Relaxed structures: In0.5625Ga0.4375As/Al0.3125Ga0.6875As0.4375Sb0.5625 on InP(001)

Each layer is strained to the substrate's lattice, and an alloy is one quasirandom cell.

A superlattice of the two layers (Al9As35Ga26In13Sb13), relaxed in r2SCAN:
96
Lattice="8.3226 0 0 0 8.3226 0 0 0 35.5581" pbc="T T T"
In 8.282 4.108 0.732
Ga 4.208 4.163 0.701
In 8.3 0.042 0.844
In 4.178 8.318 0.781
As 2.183 4.226 2.129
As 6.144 4.145 2.248
As 6.221 0.017 2.428
As 2.094 8.244 2.355
In 2.11 2.146 3.74
Ga 6.202 2.14 3.725
Ga 2.098 6.165 3.656
Ga 6.224 6.185 3.679
As 0 6.13 5.026
As 4.159 6.141 5.054
As 4.271 2.178 5.215
As 8.207 2.187 5.154
Ga 4.195 4.209 6.579
Ga 8.282 4.2 6.562
In 4.194 8.273 6.592
In 8.278 8.281 6.579
As 2.077 4.171 7.88
As 6.24 4.269 8
As 2.083 0.006 8.095
As 6.227 8.215 8.214
In 6.224 2.145 9.579
In 2.104 2.157 9.569
In 2.102 6.18 9.565
Ga 6.227 6.174 9.569
As 8.219 6.199 10.981
As 0.006 2.101 11.112
As 4.271 6.118 11.075
As 4.161 2.208 11.2
Ga 4.2 4.205 12.643
In 8.298 4.199 12.647
In 4.205 8.286 12.578
In 8.274 8.266 12.577
As 2.181 4.281 14.079
As 2.077 8.192 14.083
As 6.153 4.168 14.167
As 6.241 8.317 14.22
In 2.08 2.065 15.504
Ga 6.231 2.093 15.545
Ga 2.106 6.25 15.567
Ga 6.217 6.228 15.563
As 8.311 6.243 16.926
As 4.25 2.052 16.98
As 8.225 2.078 16.991
As 4.172 6.262 16.973
Ga 4.171 4.144 18.288
Ga 8.313 4.179 18.308
Ga 4.251 0.015 18.382
Al 8.213 8.308 18.355
Sb 2.08 0.017 19.866
As 6.237 0.007 19.853
Sb 2.094 4.138 19.872
Sb 6.231 4.173 19.859
Ga 6.243 2.008 21.343
Al 6.157 6.355 21.316
Al 2.199 6.245 21.437
Al 2.079 2.072 21.51
As 4.218 2.067 22.801
As 8.265 2.06 22.816
As 4.226 6.26 22.832
Sb 8.292 6.254 22.859
Al 4.268 0.015 24.199
Ga 4.266 4.148 24.195
Ga 8.222 0.113 24.32
Ga 8.21 4.042 24.292
Sb 2.11 0.045 25.723
As 6.205 0.035 25.718
Sb 2.104 4.122 25.736
As 6.208 4.125 25.716
Ga 6.236 6.24 27.05
Ga 6.16 2.08 27.154
Ga 2.07 6.263 27.24
Ga 2.193 2.063 27.353
As 4.233 2.056 28.703
Sb 8.28 2.058 28.739
Sb 4.213 6.255 28.714
Sb 8.256 6.275 28.734
Ga 4.194 4.038 30.132
Ga 4.271 0.113 30.223
Ga 8.303 4.164 30.259
Al 8.186 0.01 30.4
Sb 2.13 4.118 31.742
Sb 2.144 0.04 31.774
As 6.162 0.058 31.822
Sb 6.2 4.136 31.782
Al 6.084 6.347 33.214
Ga 6.212 2.027 33.35
Al 2.262 6.23 33.3
Al 2.101 2.089 33.43
Sb 8.304 6.279 34.607
As 8.303 2.036 34.708
As 4.176 2.147 34.808
As 4.208 6.176 34.791
